Relaxed structures: Ti3Mn8Ga

In Ti3Mn8Ga, one Ti atom in 9 (next to 1 Ga, 12 Mn and 3 Ti) was replaced by Sc or V. All runs used one cell of 36 atoms, in which the atoms and the lattice relaxed.

Ti3Mn8Ga (P3m1), relaxed in vdW-DF2 (VASP):
{"group": "P3m1", "cell": {"a": 4.791, "c": 7.911}, "sites": [["Ga", "1c", "2/3", "1/3", 0.8768], ["Mn", "1b", "1/3", "2/3", 0.4328], ["Mn", "1b", "1/3", "2/3", 0.9411], ["Mn", "3d", 0.1605, 0.3211, 0.6895], ["Mn", "3d", 0.5075, 0.0149, 0.1907], ["Ti", "1a", 0, 0, 0.0004], ["Ti", "1a", 0, 0, 0.3765], ["Ti", "1c", "2/3", "1/3", 0.5121]]}

Ti3Mn8Ga (P3m1), relaxed in r2SCAN+rVV10 (our DFT code):
{"group": "P3m1", "cell": {"a": 4.666, "c": 7.696}, "sites": [["Ga", "1b", "1/3", "2/3", 0.8766], ["Mn", "1c", "2/3", "1/3", 0.4339], ["Mn", "1c", "2/3", "1/3", 0.9404], ["Mn", "3d", 0.015, 0.5075, 0.1897], ["Mn", "3d", 0.3209, 0.1604, 0.6908], ["Ti", "1a", 0, 0, 0.0002], ["Ti", "1a", 0, 0, 0.3772], ["Ti", "1b", "1/3", "2/3", 0.5107]]}

Ti3Mn8Ga (P3m1), relaxed in HSE06 (our DFT code):
{"group": "P3m1", "cell": {"a": 4.649, "c": 7.659}, "sites": [["Ga", "1b", "1/3", "2/3", 0.1233], ["Mn", "1c", "2/3", "1/3", 0.0559], ["Mn", "1c", "2/3", "1/3", 0.5657], ["Mn", "3d", 0.015, 0.5075, 0.8103], ["Mn", "3d", 0.3186, 0.1593, 0.3096], ["Ti", "1a", 0, 0, 0.0011], ["Ti", "1a", 0, 0, 0.6211], ["Ti", "1b", "1/3", "2/3", 0.4927]]}

Sc substituting for Ti (next to 1 Ga, 12 Mn and 3 Ti) in Ti3Mn8Ga (P3m1), 1 in 9, relaxed in r2SCAN (our DFT code):
{"group": "P31m", "cell": {"a": 8.124, "c": 7.74}, "sites": [["Ga", "1a", 0, 0, 0.1245], ["Ga", "2b", "1/3", "2/3", 0.1216], ["Mn", "3c", 0, 0.4904, 0.3083], ["Mn", "3c", 0, 0.6621, 0.5664], ["Mn", "3c", 0, 0.6667, 0.0587], ["Mn", "3c", 0, 0.8402, 0.8147], ["Mn", "6d", 0.1645, 0.3383, 0.3078], ["Mn", "6d", 0.1744, 0.6673, 0.8097], ["Sc", "1a", 0, 0, 0.4932], ["Ti", "2b", "1/3", "2/3", 0.4888], ["Ti", "3c", 0, 0.334, 0.6239], ["Ti", "3c", 0, 0.3345, 0.9998]]}

Sc substituting for Ti (next to 1 Ga, 12 Mn and 3 Ti) in Ti3Mn8Ga (P3m1), 1 in 9, relaxed in PBEsol (our DFT code):
{"group": "P31m", "cell": {"a": 8.084, "c": 7.704}, "sites": [["Ga", "1a", 0, 0, 0.876], ["Ga", "2b", "1/3", "2/3", 0.8781], ["Mn", "3c", 0, 0.16, 0.1862], ["Mn", "3c", 0, 0.3331, 0.9411], ["Mn", "3c", 0, 0.3375, 0.4337], ["Mn", "3c", 0, 0.5067, 0.6912], ["Mn", "6d", 0.1632, 0.8258, 0.6921], ["Mn", "6d", 0.1743, 0.5069, 0.1901], ["Sc", "1a", 0, 0, 0.5071], ["Ti", "2b", "1/3", "2/3", 0.5121], ["Ti", "3c", 0, 0.6654, 0.3756], ["Ti", "3c", 0, 0.6657, 0.0003]]}

Sc substituting for Ti (next to 1 Ga, 12 Mn and 3 Ti) in Ti3Mn8Ga (P3m1), 1 in 9, relaxed in vdW-DF2 (VASP):
{"group": "P31m", "cell": {"a": 8.324, "c": 7.931}, "sites": [["Ga", "1a", 0, 0, 0.8758], ["Ga", "2b", "1/3", "2/3", 0.8788], ["Mn", "3c", 0, 0.16, 0.1867], ["Mn", "3c", 0, 0.3335, 0.9418], ["Mn", "3c", 0, 0.3371, 0.433], ["Mn", "3c", 0, 0.5111, 0.6906], ["Mn", "6d", 0.1657, 0.8268, 0.6908], ["Mn", "6d", 0.1746, 0.5069, 0.1911], ["Sc", "1a", 0, 0, 0.5079], ["Ti", "2b", "1/3", "2/3", 0.5122], ["Ti", "3c", 0, 0.665, 0.3753], ["Ti", "3c", 0, 0.6655, 0.0006]]}

Sc substituting for Ti (next to 1 Ga, 12 Mn and 3 Ti) in Ti3Mn8Ga (P3m1), 1 in 9, relaxed in r2SCAN+rVV10 (our DFT code):
{"group": "P31m", "cell": {"a": 8.104, "c": 7.718}, "sites": [["Ga", "1a", 0, 0, 0.1247], ["Ga", "2b", "1/3", "2/3", 0.1214], ["Mn", "3c", 0, 0.4886, 0.3081], ["Mn", "3c", 0, 0.6623, 0.5661], ["Mn", "3c", 0, 0.6665, 0.0588], ["Mn", "3c", 0, 0.84, 0.8147], ["Mn", "6d", 0.1657, 0.3388, 0.3079], ["Mn", "6d", 0.1744, 0.6673, 0.8097], ["Sc", "1a", 0, 0, 0.493], ["Ti", "2b", "1/3", "2/3", 0.4891], ["Ti", "3c", 0, 0.3339, 0.624], ["Ti", "3c", 0, 0.3343, 0.9997]]}

V substituting for Ti (next to 1 Ga, 12 Mn and 3 Ti) in Ti3Mn8Ga (P3m1), 1 in 9, relaxed in r2SCAN (our DFT code):
{"group": "P31m", "cell": {"a": 8.085, "c": 7.705}, "sites": [["Ga", "1a", 0, 0, 0.8782], ["Ga", "2b", "1/3", "2/3", 0.8759], ["Mn", "3c", 0, 0.4895, 0.6901], ["Mn", "3c", 0, 0.6663, 0.9397], ["Mn", "3c", 0, 0.6686, 0.4326], ["Mn", "3c", 0, 0.8409, 0.192], ["Mn", "6d", 0.1619, 0.3319, 0.6894], ["Mn", "6d", 0.174, 0.6657, 0.1897], ["Ti", "2b", "1/3", "2/3", 0.5098], ["Ti", "3c", 0, 0.3302, 0.3777], ["Ti", "3c", 0, 0.3324, 0.0002], ["V", "1a", 0, 0, 0.5205]]}

V substituting for Ti (next to 1 Ga, 12 Mn and 3 Ti) in Ti3Mn8Ga (P3m1), 1 in 9, relaxed in PBEsol (our DFT code):
{"group": "P31m", "cell": {"a": 8.048, "c": 7.67}, "sites": [["Ga", "1a", 0, 0, 0.8778], ["Ga", "2b", "1/3", "2/3", 0.8759], ["Mn", "3c", 0, 0.4919, 0.6901], ["Mn", "3c", 0, 0.6667, 0.9397], ["Mn", "3c", 0, 0.6684, 0.433], ["Mn", "3c", 0, 0.8408, 0.1919], ["Mn", "6d", 0.1611, 0.3316, 0.6892], ["Mn", "6d", 0.1738, 0.6658, 0.1899], ["Ti", "2b", "1/3", "2/3", 0.5109], ["Ti", "3c", 0, 0.3305, 0.377], ["Ti", "3c", 0, 0.3328, 0.0001], ["V", "1a", 0, 0, 0.5199]]}

V substituting for Ti (next to 1 Ga, 12 Mn and 3 Ti) in Ti3Mn8Ga (P3m1), 1 in 9, relaxed in vdW-DF2 (VASP):
{"group": "P31m", "cell": {"a": 8.285, "c": 7.897}, "sites": [["Ga", "1a", 0, 0, 0.8785], ["Ga", "2b", "1/3", "2/3", 0.876], ["Mn", "3c", 0, 0.1593, 0.1926], ["Mn", "3c", 0, 0.3317, 0.4318], ["Mn", "3c", 0, 0.3335, 0.9404], ["Mn", "3c", 0, 0.5095, 0.689], ["Mn", "6d", 0.1616, 0.8298, 0.6883], ["Mn", "6d", 0.1738, 0.5082, 0.1906], ["Ti", "2b", "1/3", "2/3", 0.5111], ["Ti", "3c", 0, 0.6673, 0.0004], ["Ti", "3c", 0, 0.67, 0.377], ["V", "1a", 0, 0, 0.5217]]}

V substituting for Ti (next to 1 Ga, 12 Mn and 3 Ti) in Ti3Mn8Ga (P3m1), 1 in 9, relaxed in r2SCAN+rVV10 (our DFT code):
{"group": "P31m", "cell": {"a": 8.066, "c": 7.682}, "sites": [["Ga", "1a", 0, 0, 0.1218], ["Ga", "2b", "1/3", "2/3", 0.1242], ["Mn", "3c", 0, 0.4894, 0.3098], ["Mn", "3c", 0, 0.6663, 0.0604], ["Mn", "3c", 0, 0.6687, 0.5673], ["Mn", "3c", 0, 0.8408, 0.808], ["Mn", "6d", 0.162, 0.332, 0.3106], ["Mn", "6d", 0.174, 0.6657, 0.8104], ["Ti", "2b", "1/3", "2/3", 0.4904], ["Ti", "3c", 0, 0.3304, 0.6223], ["Ti", "3c", 0, 0.3324, 0.9997], ["V", "1a", 0, 0, 0.4796]]}

V substituting for Ti (next to 1 Ga, 12 Mn and 3 Ti) in Ti3Mn8Ga (P3m1), 1 in 9, relaxed in HSE06 (our DFT code) (doubtful: the cells may differ in a second way, such as a distortion that only some of them made, so their differences needn't come from the stated change):
{"group": "P31m", "cell": {"a": 8.037, "c": 7.678}, "sites": [["Ga", "1a", 0, 0, 0.8878], ["Ga", "2b", "1/3", "2/3", 0.8721], ["Mn", "3c", 0, 0.1621, 0.2046], ["Mn", "3c", 0, 0.321, 0.4259], ["Mn", "3c", 0, 0.34, 0.9445], ["Mn", "3c", 0, 0.522, 0.6865], ["Mn", "6d", 0.1656, 0.3334, 0.6898], ["Mn", "6d", 0.1746, 0.5104, 0.1837], ["Ti", "2b", "1/3", "2/3", 0.5042], ["Ti", "3c", 0, 0.6665, 0.3794], ["Ti", "3c", 0, 0.6724, 0.0008], ["V", "1a", 0, 0, 0.535]]}
